Relaxed surfaces of FeNb2O3 (P4/mmm)

Miller indices refer to the conventional cell with roughly a = 4.1 Å, c = 4.1 Å. A slab's termination, or an adsorbate's site, needn't be the most stable one. Unless it was free, the lattice is the bulk crystal's, which may come from another functional.

A (100) slab (4 Fe, 8 Nb and 12 O atoms), relaxed in RPBE with the first 12 atoms held:
24
Lattice="4.2396 0 0 0 8.1382 0 0 0 21.1395" pbc="T T F"
O 0 0 9.51
Fe 2.12 0 9.51
Nb 0 2.035 9.51
O 0 4.069 9.51
Fe 2.12 4.069 9.51
Nb 0 6.104 9.51
O 2.12 0 11.63
O 0 2.035 11.63
Nb 2.12 2.035 11.63
O 2.12 4.069 11.63
O 0 6.104 11.63
Nb 2.12 6.104 11.63
O 2.12 0 7.443
O 2.12 4.069 7.443
O 0 2.035 7.467
O 0 6.104 7.467
Nb 2.12 2.035 7.569
Nb 2.12 6.104 7.569
Nb 0 2.035 13.647
Nb 0 6.104 13.647
Fe 2.12 0 13.698
Fe 2.12 4.069 13.698
O 0 0 14.117
O 0 4.069 14.117

A (100) slab (4 Fe, 8 Nb and 12 O atoms), relaxed in RPBE with the first 12 atoms held:
24
Lattice="4.2396 0 0 0 8.1382 0 0 0 21.1395" pbc="T T F"
O 2.12 0 6.193
O 0 2.035 6.217
O 2.12 4.069 6.193
O 0 6.104 6.217
Nb 2.12 2.035 6.319
Nb 2.12 6.104 6.319
O 0 0 8.26
Fe 2.12 0 8.26
Nb 0 2.035 8.26
O 0 4.069 8.26
Fe 2.12 4.069 8.26
Nb 0 6.104 8.26
O 2.12 0 10.41
O 2.12 4.069 10.41
O 0 2.035 10.475
O 0 6.104 10.475
Nb 2.12 2.035 10.558
Nb 2.12 6.104 10.558
Fe 2.12 0 12.484
Nb 0 2.035 12.497
Fe 2.12 4.069 12.484
Nb 0 6.104 12.497
O 0 0 12.985
O 0 4.069 12.985

A (100) slab (4 Fe, 8 Nb and 12 O atoms), relaxed in RPBE with the first 12 atoms held:
24
Lattice="4.2396 0 0 0 8.1382 0 0 0 21.1395" pbc="T T F"
O 0 0 5.773
O 0 4.069 5.773
Fe 2.12 0 6.192
Nb 0 2.035 6.242
Fe 2.12 4.069 6.192
Nb 0 6.104 6.242
O 2.12 0 8.26
O 0 2.035 8.26
Nb 2.12 2.035 8.26
O 2.12 4.069 8.26
O 0 6.104 8.26
Nb 2.12 6.104 8.26
O 0 0 10.33
O 0 4.069 10.33
Fe 2.12 0 10.487
Nb 0 2.035 10.506
Fe 2.12 4.069 10.487
Nb 0 6.104 10.506
Nb 2.12 2.035 12.415
Nb 2.12 6.104 12.415
O 2.12 0 12.55
O 0 2.035 12.518
O 2.12 4.069 12.55
O 0 6.104 12.518

A (100) slab with N added as an adsorbate (8 Fe, 1 N, 16 Nb and 24 O atoms), relaxed in RPBE with the first 24 atoms held:
49
Lattice="-8.4793 0 0 -4.2396 -8.1382 0 0 0 21.1395" pbc="T T F"
O -8.479 -6.104 6.217
O -4.24 -6.104 6.217
O -6.359 -4.069 6.193
O -2.12 -4.069 6.193
O -8.479 -2.035 6.217
O -4.24 -2.035 6.217
O -6.359 0 6.193
O -2.12 0 6.193
Nb -10.599 -6.104 6.319
Nb -6.359 -6.104 6.319
Nb -6.359 -2.035 6.319
Nb -2.12 -2.035 6.319
Nb -8.479 -6.104 8.26
Nb -4.24 -6.104 8.26
O -8.479 -4.069 8.26
Fe -6.359 -4.069 8.26
O -4.24 -4.069 8.26
Fe -2.12 -4.069 8.26
Nb -8.479 -2.035 8.26
Nb -4.24 -2.035 8.26
Fe -6.359 0 8.26
O -4.24 0 8.26
Fe -2.12 0 8.26
O 0 0 8.26
O -10.599 -8.121 10.393
O -10.599 -4.086 10.393
O -6.359 -4.062 10.382
O -2.12 -0.007 10.382
Nb -10.599 -6.104 10.501
O -8.476 -6.104 10.473
Nb -6.359 -6.104 10.487
O -4.243 -6.104 10.473
O -8.479 -2.035 10.478
Nb -6.359 -2.022 10.548
O -4.24 -2.035 10.478
Nb -2.12 -2.047 10.548
Fe -6.359 -8.099 12.494
Nb -8.359 -6.104 12.506
Nb -4.36 -6.104 12.506
Fe -6.359 -4.109 12.494
Fe -2.12 -3.951 12.54
Nb -8.479 -2.034 12.509
Nb -4.24 -2.034 12.509
Fe -6.359 -0.117 12.54
N -10.599 -6.104 12.687
O -8.279 -4.068 12.997
O -4.44 -4.068 12.997
O -4.039 -0.002 12.997
O -0.201 -0.002 12.997

A (100) slab (8 Fe, 16 Nb and 24 O atoms), relaxed in RPBE with the first 24 atoms held:
48
Lattice="-8.4793 0 0 -4.2396 -8.1382 0 0 0 21.1395" pbc="T T F"
O -8.479 -6.104 6.217
O -4.24 -6.104 6.217
O -6.359 -4.069 6.193
O -2.12 -4.069 6.193
O -8.479 -2.035 6.217
O -4.24 -2.035 6.217
O -6.359 0 6.193
O -2.12 0 6.193
Nb -10.599 -6.104 6.319
Nb -6.359 -6.104 6.319
Nb -6.359 -2.035 6.319
Nb -2.12 -2.035 6.319
Nb -8.479 -6.104 8.26
Nb -4.24 -6.104 8.26
O -8.479 -4.069 8.26
Fe -6.359 -4.069 8.26
O -4.24 -4.069 8.26
Fe -2.12 -4.069 8.26
Nb -8.479 -2.035 8.26
Nb -4.24 -2.035 8.26
Fe -6.359 0 8.26
O -4.24 0 8.26
Fe -2.12 0 8.26
O 0 0 8.26
O -10.599 -8.136 10.4
O -10.599 -4.072 10.399
O -6.359 -4.067 10.4
O -2.12 -0.002 10.4
O -8.48 -6.104 10.476
Nb -6.359 -6.104 10.546
O -4.238 -6.104 10.476
O -8.479 -2.035 10.475
O -4.24 -2.035 10.475
Nb -10.599 -6.104 10.576
Nb -6.359 -2.032 10.557
Nb -2.12 -2.037 10.557
Fe -10.599 -8.116 12.48
Nb -8.43 -6.104 12.496
Nb -4.289 -6.104 12.496
Fe -10.599 -4.09 12.479
Fe -6.359 -4.061 12.497
Nb -8.479 -2.034 12.497
Nb -4.24 -2.034 12.497
Fe -2.12 -0.009 12.497
O -8.366 -4.065 12.991
O -4.353 -4.065 12.991
O -4.126 -0.004 12.991
O -0.113 -0.004 12.991
